Relaxed crystal structures

BaCO3 (Pmmn), relaxed in HSE06:
{"group": "Pmmn", "origin": 1, "cell": {"a": 5.301, "b": 5.509, "c": 4.627}, "sites": [["Ba", "2a", 0, 0, 0.1252], ["C", "2b", 0, 0.5, 0.4964], ["O", "2b", 0, 0.5, 0.2185], ["O", "4e", 0, 0.2982, 0.634]]}

BaCO3 (P21/m), relaxed in HSE06:
{"group": "P2_1/m", "cell": {"a": 4.557, "b": 5.291, "c": 6.913, "beta": 107.69}, "sites": [["Ba", "2e", 0.326, 0.25, 0.7289], ["C", "2e", 0.2624, 0.25, 0.2584], ["O", "2e", 0.425, 0.25, 0.1358], ["O", "4f", 0.189, 0.0403, 0.3241]]}

BaCO3 (R3m), relaxed in HSE06:
{"group": "R3m", "cell": {"a": 5.329, "c": 9.324}, "sites": [["Ba", "3a", 0, 0, 0], ["C", "3a", 0, 0, 0.4476], ["O", "9b", 0.1388, -0.1388, 0.445]]}

BaC2O5 (Cm), relaxed in HSE06:
{"group": "Cm", "cell": {"a": 6.365, "b": 7.437, "c": 5.13, "beta": 107.03}, "sites": [["Ba", "2a", 0.48, 0, 0.528], ["C", "4b", 0.9853, 0.1687, 0.992], ["O", "2a", 0.049, 0, 0.1061], ["O", "4b", 0.0739, 0.2904, 0.15], ["O", "4b", 0.8593, 0.1833, 0.7576]]}

BaC2O5 (Pc), relaxed in HSE06:
{"group": "Pc", "cell": {"a": 5.058, "b": 7.366, "c": 6.504, "beta": 106.61}, "sites": [["Ba", "2a", 0, 0.2268, 0], ["C", "2a", 0.4088, 0.4593, 0.4677], ["C", "2a", 0.5163, 0.1302, 0.516], ["O", "2a", 0.1665, 0.4365, 0.3592], ["O", "2a", 0.2968, 0.0783, 0.3915], ["O", "2a", 0.5229, 0.3916, 0.0237], ["O", "2a", 0.5805, 0.3142, 0.5464], ["O", "2a", 0.708, 0.037, 0.6299]]}

TmBO3 (R-3c), relaxed in HSE06:
{"group": "R-3c", "cell": {"a": 4.911, "c": 16.316}, "sites": [["Tm", "6b", 0, 0, 0], ["B", "6a", 0, 0, 0.25], ["O", "18e", 0.28, 0, 0.25]]}

BaC2O5 (C2/c), relaxed in HSE06:
{"group": "C2/c", "cell": {"a": 8.065, "b": 10.436, "c": 8.282, "beta": 126.41}, "sites": [["Ba", "4e", 0, 0.8947, 0.25], ["C", "8f", 0.9687, 0.23, 0.3752], ["O", "4e", 0, 0.2934, 0.25], ["O", "8f", 0.8818, 0.2953, 0.4306], ["O", "8f", 1.0349, 0.1192, 0.4309]]}

BaC2O5 (Pna21), relaxed in HSE06:
{"group": "Pna2_1", "cell": {"a": 10.195, "b": 7.311, "c": 6.33}, "sites": [["Ba", "4a", 0.6956, 0.0081, 0.275], ["C", "4a", 0.9592, 0.2006, 0.0081], ["C", "4a", 0.0111, 0.8689, 0.0182], ["O", "4a", 0.8409, 0.1738, 0.9731], ["O", "4a", 0.898, 0.8188, 0.0538], ["O", "4a", 0.0138, 0.3523, 0.0178], ["O", "4a", 0.0447, 0.0564, 0.0323], ["O", "4a", 0.1094, 0.7765, 0.9737]]}
